Relaxed surfaces of TlSbO3 (Fd-3m)

Miller indices refer to the conventional cell with roughly a = 10.5 Å. A slab's termination, or an adsorbate's site, needn't be the most stable one. Unless it was free, the lattice is the bulk crystal's, which may come from another functional.

A (331) slab (60 O, 20 Sb and 20 Tl atoms), relaxed in r2SCAN+rVV10 with the first 40 atoms held:
100
Lattice="7.4766 0 0 3.7383 16.2948 0 0 0 26.5286" pbc="T T F"
O 5.607 12.682 11.157
Sb 1.869 3.859 11.316
Tl 5.607 3.859 11.316
Sb 3.738 12.007 11.316
Sb 7.477 12.007 11.316
O 9.346 11.331 11.476
O 3.294 2.675 12.051
O 7.92 2.675 12.051
O 5.607 8.758 12.082
O 3.294 13.62 12.4
O 7.92 13.62 12.4
Tl 3.738 6.861 12.529
Tl 7.477 6.861 12.529
Tl 5.607 15.008 12.529
Sb 9.346 15.008 12.529
O 4.182 0.102 12.658
O 7.033 0.102 12.658
O 1.869 4.964 12.976
O 4.182 11.047 13.007
O 7.033 11.047 13.007
O 5.607 2.391 13.583
Sb 3.738 1.715 13.742
Sb 7.477 1.715 13.742
Sb 5.607 9.863 13.742
Tl 9.346 9.863 13.742
O 1.869 1.04 13.901
O 4.182 8.678 14.477
O 7.033 8.678 14.477
O 9.346 14.762 14.508
O 3.294 3.329 14.826
O 7.92 3.329 14.826
Sb 1.869 4.717 14.955
Tl 5.607 4.717 14.955
Tl 3.738 12.864 14.955
Tl 7.477 12.864 14.955
O 3.294 6.105 15.084
O 7.92 6.105 15.084
O 4.182 0.756 15.433
O 7.033 0.756 15.433
O 5.607 10.967 15.402
Tl 6.44 8.322 6.131
O 4.245 7.868 6.69
Tl 6.336 3.699 6.979
O 2.72 2.205 7.17
O 8.863 12.65 7.423
O 3.933 4.954 7.455
O 1.148 4.668 7.899
O 6.295 6.152 7.964
Tl 7.185 11.516 7.965
Tl 4.859 13.49 7.957
O 10.664 14.943 7.998
Sb 4.102 6.732 8.136
O 6.003 9.73 8.121
O 7.756 15.159 8.095
Tl 4.053 0.845 8.306
Sb 2.816 3.634 8.439
O 2.165 7.156 8.526
Tl 2.397 9.884 8.755
Sb 9.219 14.027 8.897
O 4.625 2.721 8.991
Sb 7.984 6.213 8.959
O 3.22 12.786 9.582
O 7.71 13.012 9.684
O 1.75 2.645 9.76
O 4.534 7.652 9.769
O 7.366 7.821 9.918
Tl 7.222 0.922 9.959
O 3.119 4.828 10.083
Sb 5.824 9.127 10.09
O 4.269 10.363 10.243
O 7.255 10.432 10.23
O 9.343 15.198 10.528
O 7.951 5.145 10.573
Tl 5.582 15.718 15.872
O 1.943 8.466 16.102
Sb 3.792 7.712 16.189
Sb 7.532 7.707 16.203
Sb 9.322 15.908 16.178
O 5.648 7.045 16.37
O 1.768 4.408 16.872
O 10.748 14.648 16.883
O 7.955 14.576 16.996
O 7.129 9.406 17.296
Sb 5.654 10.627 17.27
O 4.275 9.281 17.386
Tl 3.305 1.846 17.626
Tl 6.843 2.723 17.588
O 4.138 11.848 17.712
O 5.522 0.663 17.767
O 3.427 6.827 17.903
O 7.968 6.923 17.896
O 6.89 12.016 17.916
O 4.362 4.037 17.968
Sb 2.75 5.046 18.42
Sb 3.686 13.579 18.402
Sb 7.477 13.757 18.723
Tl 9.284 8.922 18.825
Tl 5.988 6.183 18.978
O 5.285 14.303 19.03
O 9.52 13.261 19.243

A (110) slab (36 O, 12 Sb and 12 Tl atoms), relaxed in r2SCAN+rVV10 with the first 24 atoms held:
60
Lattice="7.4766 0 0 0 10.5734 0 0 0 25.6148" pbc="T T F"
Sb 1.869 2.643 10.938
Tl 5.607 2.643 10.938
Tl 1.869 7.93 10.938
Sb 5.607 7.93 10.938
O 0.444 3.965 11.382
O 3.294 3.965 11.382
O 4.182 6.608 11.382
O 7.033 6.608 11.382
Tl 0 0 12.807
Tl 3.738 0 12.807
O 1.869 1.949 12.807
O 5.607 4.593 12.807
Sb 0 5.287 12.807
Sb 3.738 5.287 12.807
O 1.869 5.981 12.807
O 5.607 8.624 12.807
O 0.444 3.965 14.233
O 3.294 3.965 14.233
O 4.182 6.608 14.233
O 7.033 6.608 14.233
Sb 1.869 2.643 14.677
Tl 5.607 2.643 14.677
Tl 1.869 7.93 14.677
Sb 5.607 7.93 14.677
Tl 5.607 0.107 6.121
Sb 1.869 2.628 7.378
O 0.371 1.416 7.643
O 3.367 1.416 7.643
O 4.114 9.39 7.575
O 7.1 9.39 7.575
Tl 0.192 7.336 8.222
Tl 3.546 7.336 8.222
Sb 0.008 0.054 9.022
Sb 3.73 0.054 9.022
O 5.607 0.757 9.112
O 1.869 3.407 9.139
O 5.607 7.102 9.105
O 1.869 9.923 9.158
O 4.159 9.192 10.409
O 7.056 9.192 10.409
O 0.411 1.334 10.515
O 3.327 1.334 10.515
O 0.411 1.334 15.1
O 3.327 1.334 15.1
O 4.159 9.192 15.206
O 7.056 9.192 15.206
O 5.607 0.757 16.503
O 1.869 3.407 16.476
O 5.607 7.102 16.51
O 1.869 9.923 16.456
Sb 0.008 0.054 16.592
Sb 3.73 0.054 16.592
Tl 0.192 7.336 17.393
Tl 3.546 7.336 17.393
O 0.371 1.416 17.972
O 3.367 1.416 17.972
O 4.114 9.39 18.04
O 7.1 9.39 18.04
Sb 1.869 2.628 18.236
Tl 5.607 0.107 19.494

A (331) slab (60 O, 20 Sb and 20 Tl atoms), relaxed in r2SCAN+rVV10 with the first 39 atoms held:
100
Lattice="7.4766 0 0 3.7383 16.2948 0 0 0 26.2101" pbc="T T F"
Sb 1.869 3.859 10.967
Tl 5.607 3.859 10.967
Sb 3.738 12.007 10.967
Sb 7.477 12.007 10.967
O 9.346 11.331 11.127
O 3.294 2.675 11.702
O 7.92 2.675 11.702
O 5.607 8.758 11.733
O 3.294 13.62 12.051
O 7.92 13.62 12.051
Tl 3.738 6.861 12.18
Tl 7.477 6.861 12.18
Tl 5.607 15.008 12.18
Sb 9.346 15.008 12.18
O 4.182 0.102 12.309
O 7.033 0.102 12.309
O 1.869 4.964 12.627
O 4.182 11.047 12.658
O 7.033 11.047 12.658
O 5.607 2.391 13.234
Sb 3.738 1.715 13.393
Sb 7.477 1.715 13.393
Sb 5.607 9.863 13.393
Tl 9.346 9.863 13.393
O 1.869 1.04 13.552
O 4.182 8.678 14.128
O 7.033 8.678 14.128
O 9.346 14.762 14.159
O 3.294 3.329 14.477
O 7.92 3.329 14.477
Sb 1.869 4.717 14.606
Tl 5.607 4.717 14.606
Tl 3.738 12.864 14.606
Tl 7.477 12.864 14.606
O 3.294 6.105 14.735
O 7.92 6.105 14.735
O 4.182 0.756 15.084
O 7.033 0.756 15.084
O 5.607 10.967 15.053
Tl 5.607 3.429 6.121
O 3.343 2.229 6.849
O 7.872 2.229 6.849
O 3.259 4.831 7.212
O 7.956 4.831 7.212
Sb 1.869 3.305 7.332
Tl 3.65 10.818 7.412
Tl 7.564 10.818 7.412
Tl 5.607 13.808 7.724
O 7.891 15.026 7.797
O 10.801 15.026 7.797
O 5.607 9.534 7.851
O 5.607 5.587 8.293
O 1.869 6.948 8.451
Sb 3.675 6.065 8.609
Sb 7.54 6.065 8.609
Sb 9.346 14.172 8.708
Tl 3.947 0.95 8.927
Tl 7.268 0.95 8.927
O 1.869 2.909 9.25
O 3.262 12.797 9.217
O 7.953 12.797 9.217
O 4.178 7.708 9.474
O 7.037 7.708 9.474
Sb 5.607 9.103 9.731
O 4.059 10.334 9.922
O 7.156 10.334 9.922
O 3.285 5.07 10.201
O 7.93 5.07 10.201
O 9.346 15.287 10.262
Tl 9.346 8.833 10.392
O 5.607 12.629 10.681
O 9.346 8.47 15.696
Sb 3.74 7.725 15.867
Sb 7.475 7.725 15.867
Sb 9.346 15.951 15.854
O 5.607 7.006 16.046
Tl 1.869 0.034 16.173
O 1.869 4.277 16.483
O 7.923 14.737 16.625
O 10.769 14.737 16.625
O 3.922 11.981 16.817
O 7.292 11.981 16.817
O 4.191 9.295 16.985
O 7.024 9.295 16.985
Sb 5.607 10.671 17.009
O 5.607 0.938 17.396
O 3.242 6.795 17.538
O 7.973 6.795 17.538
Tl 3.668 2.4 17.651
Tl 7.546 2.4 17.651
Sb 1.869 5.422 18.019
O 5.607 14.29 18.039
Tl 9.346 9.903 18.111
Sb 3.773 13.447 18.074
Sb 7.442 13.447 18.074
O 5.607 11.471 18.739
O 3.334 4.464 18.838
O 7.881 4.464 18.838
O 9.346 13.291 18.771
Tl 5.607 6.183 18.853

A (311) slab (48 O, 16 Sb and 16 Tl atoms), relaxed in r2SCAN+rVV10 with the first 31 atoms held:
80
Lattice="7.4766 0 0 -3.7383 12.3985 0 0 0 26.3951" pbc="T T F"
O 0.444 0.726 10.807
O 3.294 0.726 10.807
O 1.869 7.059 11.563
O -0.444 8.616 11.604
O 4.182 8.616 11.604
O -1.869 10.975 12.022
Sb 1.869 0.564 12.191
Tl 5.607 0.564 12.191
Sb 0 6.763 12.191
Sb 3.738 6.763 12.191
O 1.869 2.55 12.36
O 0.444 4.91 12.779
O 3.294 4.91 12.779
O -1.869 6.467 12.819
O 0.444 0.401 13.576
O 3.294 0.401 13.576
Sb 1.869 3.945 13.785
Tl 5.607 3.945 13.785
Tl 0 10.144 13.785
Tl 3.738 10.144 13.785
O 0.444 7.489 13.995
O 3.294 7.489 13.995
O 5.607 1.423 14.751
O 0.444 2.98 14.792
O 3.294 2.98 14.792
O 1.869 5.34 15.21
Sb 0 1.127 15.379
Sb 3.738 1.127 15.379
Tl -1.869 7.326 15.379
Sb 1.869 7.326 15.379
O 1.869 9.313 15.548
Tl 1.869 0.526 6.111
Tl -0.069 9.418 7.152
Tl 3.807 9.418 7.152
O 0.134 11.732 7.195
O 3.604 11.732 7.195
Sb 5.607 2.841 7.629
O -0.38 6.098 7.757
O 4.119 6.098 7.757
Tl 1.869 6.262 8.345
O 1.869 0.501 8.533
O -0.42 1.882 8.497
O 4.158 1.882 8.497
Sb -3.715 12.381 8.999
Sb -0.023 12.381 8.999
Sb -1.869 6.217 9.052
O -1.869 8.211 9.118
O 5.607 4.118 9.172
O -0.434 10.486 9.585
O 4.172 10.486 9.585
O 1.869 12.015 9.6
Tl 1.869 9.139 10.007
Tl 0.352 3.54 10.315
Tl 3.386 3.54 10.315
O -0.413 6.029 10.425
O 4.151 6.029 10.425
Sb -1.869 9.561 10.587
O 1.869 0.781 16.1
O 0.468 11.751 16.086
O 3.27 11.751 16.086
Tl -1.869 10.375 16.455
O 0.44 7.148 16.769
O 3.298 7.148 16.769
Sb 1.869 10.702 17.028
O -0.335 1.922 17.207
O 4.073 1.922 17.207
O 0.321 9.885 17.94
O 3.418 9.885 17.94
O -1.869 8.531 18.16
Sb 5.607 1.529 18.273
Tl 1.869 1.188 18.541
Sb 0.07 7.999 18.468
Sb 3.668 7.999 18.468
O 1.869 12.067 18.563
Tl 0.189 4.517 18.988
Tl 3.549 4.517 18.988
O 1.869 8.034 19.222
O 5.607 2.766 19.631
O -0.429 6.588 19.577
O 4.167 6.588 19.577

A (111) slab (48 O, 16 Sb and 16 Tl atoms), relaxed in r2SCAN+rVV10 with the first 28 atoms held:
80
Lattice="7.4766 0 0 0 12.9498 0 0 0 26.6092" pbc="T T F"
Sb 0 0 11.378
Sb 3.738 0 11.378
Sb 1.869 3.237 11.378
Tl 5.607 3.237 11.378
Sb 0 6.475 11.378
Sb 3.738 6.475 11.378
Tl 1.869 9.712 11.378
Sb 5.607 9.712 11.378
O 0.444 1.902 11.778
O 3.294 1.902 11.778
O 5.607 5.908 11.778
O 4.182 8.377 11.778
O 7.033 8.377 11.778
O 1.869 12.383 11.778
O 1.869 3.75 13.305
O 0.444 6.219 13.305
O 3.294 6.219 13.305
O 5.607 10.225 13.305
O 4.182 12.694 13.305
O 7.033 12.694 13.305
Tl 0 2.158 14.43
Tl 3.738 2.158 14.43
Sb 1.869 5.396 14.43
Tl 5.607 5.396 14.43
Tl 0 8.633 14.43
Tl 3.738 8.633 14.43
Tl 1.869 11.871 14.43
Sb 5.607 11.871 14.43
O 5.261 8.399 6.968
O 5.512 5.571 7.629
Tl 3.237 4.591 7.79
Tl 4.175 10.323 7.838
O 4.03 2.33 8.006
Tl 5.569 0.488 8.183
Sb 2.294 1.339 8.346
Tl 6.777 3.737 8.284
Tl 1.829 7.595 8.345
Sb 5.584 7.312 8.45
Tl 0.407 10.962 8.549
O 7.188 6.761 9.415
O 3.337 0.106 9.46
O 0.467 0.233 9.494
O 1.775 2.836 9.479
O 3.999 6.852 9.463
O 5.645 9.15 9.463
O 5.597 0.568 10.918
O 3.302 4.59 10.925
O 1.862 7.058 10.93
O 7.031 11.036 10.933
O 0.422 4.586 10.958
O 4.185 11.03 10.964
O 5.561 0.575 15.522
O 3.319 4.54 15.491
O 1.966 7.028 15.545
O 4.169 11.08 15.521
O 0.485 4.567 15.645
O 7.003 11.133 15.633
O 0.541 8.97 16.737
O 7.14 2.295 17.11
O 5.569 4.979 17.077
O 3.42 8.902 17.141
Sb 5.703 1.009 17.405
Sb 3.737 4.436 17.382
Sb 3.839 10.817 17.405
O 4.29 2.43 17.527
Sb 1.858 7.632 17.464
O 1.96 11.391 17.476
Sb 0.055 4.382 17.63
Sb 0.006 10.711 17.551
O 0.412 6.373 17.869
O 2.018 3.766 17.95
O 3.311 6.294 17.971
O 5.589 10.179 18.003
O 4.237 12.711 17.95
O 7.078 12.653 18.036
Tl 1.822 1.272 18.809
Tl 5.772 7.405 18.969
O 1.659 8.895 19.138
O 6.994 4.029 19.346
O 0.412 9.561 19.25
